Relaxed crystal structures

AcSb (Fm-3m), relaxed in r2SCAN+rVV10:
{"group": "Fm-3m", "cell": {"a": 6.773}, "sites": [["Ac", "4a", 0, 0, 0], ["Sb", "4b", 0.5, 0.5, 0.5]]}
